Relaxed structures from a DFT study of CoH adsorbed on Co/Si-terminated CoSi(100)

They can include metastable forms and reference structures, such as a clean host or a free molecule. Learned potentials proposed many of the starting structures, and made any amorphous part.

A slab (Co49HSi48, net moment 1.7 μB), relaxed in rev-vdW-DF2 with the first 48 atoms held:
98
Lattice="12.4992 0 0 -3.1248 9.3744 0 0 0 22.5" pbc="T T F"
Co 0 2.219 6
Co 6.25 2.219 6
Co 3.125 5.344 6
Co 9.374 5.344 6
Co 0 8.469 6
Co 6.25 8.469 6
Si 0.983 0 6.055
Si 7.232 0 6.055
Si 4.107 3.125 6.055
Si 10.357 3.125 6.055
Si 0.983 6.25 6.055
Si 7.232 6.25 6.055
Si 4.687 0.58 6.874
Si 10.937 0.58 6.874
Co 2.468 1.562 6.929
Co 8.718 1.562 6.929
Si 1.562 3.704 6.874
Si 7.812 3.704 6.874
Co -0.657 4.687 6.929
Co 5.593 4.687 6.929
Si -1.562 6.829 6.874
Si 4.687 6.829 6.874
Co 2.468 7.812 6.929
Co 8.718 7.812 6.929
Co 4.687 2.468 8.21
Co 10.937 2.468 8.21
Co 1.562 5.593 8.21
Co 7.812 5.593 8.21
Co -1.562 8.718 8.21
Co 4.687 8.718 8.21
Si 0.58 1.562 8.264
Si 6.829 1.562 8.264
Si 3.704 4.687 8.264
Si 9.954 4.687 8.264
Si 0.58 7.812 8.264
Si 6.829 7.812 8.264
Co 5.344 0 9.139
Co 11.594 0 9.139
Si 3.125 0.983 9.084
Si 9.374 0.983 9.084
Co 2.219 3.125 9.139
Co 8.469 3.125 9.139
Si 0 4.107 9.084
Si 6.25 4.107 9.084
Co -0.906 6.25 9.139
Co 5.344 6.25 9.139
Si 3.125 7.232 9.084
Si 9.374 7.232 9.084
Co 0.006 2.212 10.42
Co 6.275 2.21 10.413
Co 3.136 5.339 10.424
Co 9.387 5.342 10.428
Co 0.008 8.48 10.432
Co 6.257 8.462 10.43
Si 0.981 0.006 10.507
Si 4.122 3.101 10.457
Si 10.358 3.119 10.498
Si 0.981 6.268 10.485
Si 7.235 6.253 10.491
Si 4.11 9.368 10.496
Si 4.691 0.563 11.3
Si 10.941 0.568 11.307
Co 8.741 1.534 11.312
Co 2.466 1.573 11.348
Si 1.549 3.694 11.295
Si 7.826 3.691 11.307
Co -0.652 4.665 11.307
Co 5.64 4.658 11.288
Si -1.561 6.825 11.306
Si 4.685 6.816 11.334
Co 2.487 7.791 11.333
Co 8.728 7.786 11.316
Co 4.747 2.466 12.57
Co 10.999 2.489 12.626
Si 3.765 4.593 12.61
Co 1.568 5.588 12.58
Co 7.847 5.611 12.614
Co -1.518 8.74 12.627
Co 4.724 8.735 12.621
Si 6.869 1.55 12.846
Si 9.978 4.677 12.847
Si 0.626 1.548 12.886
Si 0.61 7.809 12.851
Si 6.834 7.768 12.859
Co 8.468 3.073 13.412
Co -0.915 6.202 13.415
Co 8.453 9.319 13.406
Co 2.19 9.37 13.417
Si 9.468 0.94 13.473
Si 3.207 0.978 13.506
Co 2.24 3.107 13.502
Si 0.075 4.082 13.471
Si 6.347 4.058 13.494
Co 5.296 6.152 13.478
Si 9.463 7.192 13.473
Si 3.183 7.307 13.594
Co 3.128 5.275 14.559
H 2.531 3.715 14.974

A slab (Co49HSi48, net moment 1.5 μB), relaxed in rev-vdW-DF2 with the first 48 atoms held:
98
Lattice="12.4992 0 0 -3.1248 9.3744 0 0 0 22.5" pbc="T T F"
Co 0 2.219 6
Co 6.25 2.219 6
Co 3.125 5.344 6
Co 9.374 5.344 6
Co 0 8.469 6
Co 6.25 8.469 6
Si 0.983 0 6.055
Si 7.232 0 6.055
Si 4.107 3.125 6.055
Si 10.357 3.125 6.055
Si 0.983 6.25 6.055
Si 7.232 6.25 6.055
Si 4.687 0.58 6.874
Si 10.937 0.58 6.874
Co 2.468 1.562 6.929
Co 8.718 1.562 6.929
Si 1.562 3.704 6.874
Si 7.812 3.704 6.874
Co -0.657 4.687 6.929
Co 5.593 4.687 6.929
Si -1.562 6.829 6.874
Si 4.687 6.829 6.874
Co 2.468 7.812 6.929
Co 8.718 7.812 6.929
Co 4.687 2.468 8.21
Co 10.937 2.468 8.21
Co 1.562 5.593 8.21
Co 7.812 5.593 8.21
Co -1.562 8.718 8.21
Co 4.687 8.718 8.21
Si 0.58 1.562 8.264
Si 6.829 1.562 8.264
Si 3.704 4.687 8.264
Si 9.954 4.687 8.264
Si 0.58 7.812 8.264
Si 6.829 7.812 8.264
Co 5.344 0 9.139
Co 11.594 0 9.139
Si 3.125 0.983 9.084
Si 9.374 0.983 9.084
Co 2.219 3.125 9.139
Co 8.469 3.125 9.139
Si 0 4.107 9.084
Si 6.25 4.107 9.084
Co -0.906 6.25 9.139
Co 5.344 6.25 9.139
Si 3.125 7.232 9.084
Si 9.374 7.232 9.084
Co 0.009 2.219 10.418
Co 6.261 2.212 10.428
Co 3.139 5.337 10.426
Co 9.385 5.352 10.429
Co 0.025 8.469 10.419
Co 6.254 8.463 10.418
Si 4.109 3.115 10.501
Si 10.352 3.137 10.474
Si 0.989 6.248 10.492
Si 7.232 6.253 10.505
Si -2.132 9.368 10.483
Si 4.107 9.369 10.499
Si 4.692 0.563 11.317
Si 10.93 0.559 11.314
Co 2.499 1.539 11.32
Co 8.729 1.532 11.312
Si 1.581 3.703 11.307
Si 7.816 3.695 11.305
Co -0.64 4.673 11.3
Co 5.606 4.653 11.317
Si -1.553 6.812 11.305
Si 4.701 6.814 11.305
Co 2.499 7.78 11.311
Co 8.725 7.805 11.34
Co 4.725 2.472 12.628
Co 10.945 2.511 12.57
Co 1.604 5.603 12.613
Co 7.859 5.61 12.624
Co -1.475 8.707 12.576
Co 4.758 8.733 12.623
Si 0.544 1.621 12.663
Si 6.861 1.542 12.848
Si 0.632 7.79 12.833
Si 3.718 4.636 12.858
Si 9.987 4.681 12.852
Si 6.881 7.796 12.879
Co 8.47 3.067 13.409
Co -0.912 6.208 13.423
Co 5.338 6.186 13.403
Co 2.236 9.308 13.413
Si 9.489 0.949 13.473
Co 2.149 3.054 13.479
Si 0.058 4.091 13.498
Si 6.346 4.056 13.47
Si 3.232 7.178 13.463
Si 9.488 7.205 13.498
Co 8.519 9.314 13.49
Si 3.262 0.927 13.584
Co 1.229 0.816 14.574
H 12.154 0.25 14.99

A slab (Co49HSi48, net moment 0.8 μB), relaxed in rev-vdW-DF2 with the first 48 atoms held:
98
Lattice="12.4992 0 0 -3.1248 9.3744 0 0 0 22.5" pbc="T T F"
Co 0 2.219 6
Co 6.25 2.219 6
Co 3.125 5.344 6
Co 9.374 5.344 6
Co 0 8.469 6
Co 6.25 8.469 6
Si 0.983 0 6.055
Si 7.232 0 6.055
Si 4.107 3.125 6.055
Si 10.357 3.125 6.055
Si 0.983 6.25 6.055
Si 7.232 6.25 6.055
Si 4.687 0.58 6.874
Si 10.937 0.58 6.874
Co 2.468 1.562 6.929
Co 8.718 1.562 6.929
Si 1.562 3.704 6.874
Si 7.812 3.704 6.874
Co -0.657 4.687 6.929
Co 5.593 4.687 6.929
Si -1.562 6.829 6.874
Si 4.687 6.829 6.874
Co 2.468 7.812 6.929
Co 8.718 7.812 6.929
Co 4.687 2.468 8.21
Co 10.937 2.468 8.21
Co 1.562 5.593 8.21
Co 7.812 5.593 8.21
Co -1.562 8.718 8.21
Co 4.687 8.718 8.21
Si 0.58 1.562 8.264
Si 6.829 1.562 8.264
Si 3.704 4.687 8.264
Si 9.954 4.687 8.264
Si 0.58 7.812 8.264
Si 6.829 7.812 8.264
Co 5.344 0 9.139
Co 11.594 0 9.139
Si 3.125 0.983 9.084
Si 9.374 0.983 9.084
Co 2.219 3.125 9.139
Co 8.469 3.125 9.139
Si 0 4.107 9.084
Si 6.25 4.107 9.084
Co -0.906 6.25 9.139
Co 5.344 6.25 9.139
Si 3.125 7.232 9.084
Si 9.374 7.232 9.084
Co 0.016 2.217 10.428
Co 6.264 2.216 10.426
Co 3.134 5.336 10.428
Co 9.381 5.345 10.428
Co 0.022 8.464 10.416
Co 6.257 8.465 10.423
Si 4.112 3.128 10.489
Si 10.357 3.135 10.494
Si 0.986 6.242 10.49
Si 7.228 6.252 10.498
Si -2.129 9.354 10.464
Si 4.111 9.372 10.499
Si 4.706 0.565 11.302
Si 10.926 0.569 11.301
Co 2.508 1.543 11.303
Co 8.733 1.538 11.317
Si 1.572 3.689 11.345
Si 7.814 3.699 11.305
Co -0.643 4.674 11.321
Co 5.601 4.66 11.315
Si -1.567 6.822 11.297
Si 4.691 6.816 11.306
Co 2.488 7.781 11.306
Co 8.723 7.8 11.312
Si 0.631 1.472 12.639
Co 4.731 2.481 12.607
Co 10.957 2.476 12.607
Co 1.592 5.604 12.61
Co 7.851 5.623 12.618
Co -1.508 8.728 12.587
Co 4.743 8.736 12.622
Si 6.861 1.549 12.85
Si 9.972 4.692 12.841
Si 0.619 7.796 12.84
Si 3.706 4.629 12.875
Si 6.87 7.806 12.87
Co 11.588 0.002 13.435
Co 8.454 3.084 13.411
Co 5.325 6.192 13.406
Co -0.945 6.259 13.416
Co 2.228 9.314 13.403
Si 3.248 0.914 13.488
Si 9.464 0.965 13.5
Co 2.223 2.984 13.537
Si 6.339 4.071 13.471
Si 3.216 7.179 13.468
Si 9.444 7.235 13.489
Si 0.019 4.209 13.551
Co 0.144 2.284 14.569
H 1.618 2.801 15.08
